Relaxed crystal structures

Rb3LiS2 (Ibam), relaxed in r2SCAN:
{"group": "Ibam", "cell": {"a": 7.283, "b": 14.336, "c": 8.224}, "sites": [["Li", "4c", 0, 0, 0], ["Rb", "4b", 0.5, 0, 0.25], ["Rb", "8g", 0, 0.245, 0.25], ["S", "8j", 0.2283, 0.1159, 0]]}

Rb3LiS2 (P21/m), relaxed in r2SCAN:
{"group": "P2_1/m", "cell": {"a": 8.366, "b": 4.577, "c": 9.804, "beta": 79.29}, "sites": [["Li", "2e", 0.4016, 0.25, 0.4997], ["Rb", "2e", 0.835, 0.25, 0.1006], ["Rb", "2e", 0.9617, 0.25, 0.6617], ["Rb", "2e", 0.5283, 0.25, 0.8102], ["S", "2e", 0.2262, 0.25, 0.1144], ["S", "2e", 0.6955, 0.25, 0.4397]]}

Cs3LiS2 (P21/m), relaxed in r2SCAN:
{"group": "P2_1/m", "cell": {"a": 8.919, "b": 4.635, "c": 10.499, "beta": 77.39}, "sites": [["Li", "2e", 0.4089, 0.25, 0.5088], ["Cs", "2e", 0.8346, 0.25, 0.1076], ["Cs", "2e", 0.9643, 0.25, 0.6579], ["Cs", "2e", 0.5358, 0.25, 0.8119], ["S", "2e", 0.2204, 0.25, 0.1113], ["S", "2e", 0.6879, 0.25, 0.4487]]}

Cs2RbLiS2 (P21/m), relaxed in r2SCAN:
{"group": "P2_1/m", "cell": {"a": 8.784, "b": 4.612, "c": 10.209, "beta": 78.4}, "sites": [["Li", "2e", 0.407, 0.25, 0.5107], ["Rb", "2e", 0.8391, 0.25, 0.1037], ["Cs", "2e", 0.9646, 0.25, 0.662], ["Cs", "2e", 0.5308, 0.25, 0.8133], ["S", "2e", 0.2161, 0.25, 0.1034], ["S", "2e", 0.6873, 0.25, 0.4372]]}

Cs5LiS3 (Pm), relaxed in r2SCAN:
{"group": "Pm", "cell": {"a": 8.355, "b": 4.97, "c": 9.325, "beta": 122}, "sites": [["S", "1b", 0.08, 0.5, 0.02], ["S", "1a", 0.3158, 0, 0.6692], ["S", "1a", 0.607, 0, 0.313], ["Li", "1a", 0.2801, 0, 0.0965], ["Cs", "1a", 0.974, 0, 0.2513], ["Cs", "1a", 0.7673, 0, 0.7597], ["Cs", "1b", 0.5037, 0.5, 0.9927], ["Cs", "1b", -0.0032, 0.5, 0.599], ["Cs", "1b", 0.4149, 0.5, 0.4362]]}
